Relaxed crystal structures

La3Ag2Tl (P-3m1), relaxed in r2SCAN:
{"group": "P-3m1", "cell": {"a": 5.474, "c": 13.433}, "sites": [["La", "2c", 0, 0, 0.242], ["La", "2d", "1/3", "2/3", 0.0751], ["La", "2d", "1/3", "2/3", 0.5819], ["Ag", "1a", 0, 0, 0], ["Ag", "1b", 0, 0, 0.5], ["Ag", "2d", "1/3", "2/3", 0.8313], ["Tl", "2d", "1/3", "2/3", 0.329]]}

LiLa3Al2 (P-3m1), relaxed in r2SCAN:
{"group": "P-3m1", "cell": {"a": 5.422, "c": 13.286}, "sites": [["Li", "2d", "1/3", "2/3", 0.1719], ["La", "2c", 0, 0, 0.2557], ["La", "2d", "1/3", "2/3", 0.4213], ["La", "2d", "1/3", "2/3", 0.9168], ["Al", "1a", 0, 0, 0], ["Al", "1b", 0, 0, 0.5], ["Al", "2d", "1/3", "2/3", 0.6743]]}

LiTm2Rh3 (P-3m1), relaxed in r2SCAN:
{"group": "P-3m1", "cell": {"a": 4.57, "c": 11.181}, "sites": [["Li", "2d", "1/3", "2/3", 0.1617], ["Tm", "1a", 0, 0, 0], ["Tm", "1b", 0, 0, 0.5], ["Tm", "2d", "1/3", "2/3", 0.6865], ["Rh", "2c", 0, 0, 0.2464], ["Rh", "2d", "1/3", "2/3", 0.4142], ["Rh", "2d", "1/3", "2/3", 0.9242]]}

Sr3Mg2In (P-3m1), relaxed in r2SCAN:
{"group": "P-3m1", "cell": {"a": 5.83, "c": 14.345}, "sites": [["Sr", "2c", 0, 0, 0.2442], ["Sr", "2d", "1/3", "2/3", 0.0829], ["Sr", "2d", "1/3", "2/3", 0.5892], ["Mg", "1a", 0, 0, 0], ["Mg", "1b", 0, 0, 0.5], ["Mg", "2d", "1/3", "2/3", 0.3355], ["In", "2d", "1/3", "2/3", 0.834]]}

Ca3Mg2In (P-3m1), relaxed in r2SCAN:
{"group": "P-3m1", "cell": {"a": 5.511, "c": 13.557}, "sites": [["Ca", "2c", 0, 0, 0.2449], ["Ca", "2d", "1/3", "2/3", 0.0833], ["Ca", "2d", "1/3", "2/3", 0.5892], ["Mg", "1a", 0, 0, 0], ["Mg", "1b", 0, 0, 0.5], ["Mg", "2d", "1/3", "2/3", 0.3357], ["In", "2d", "1/3", "2/3", 0.8346]]}
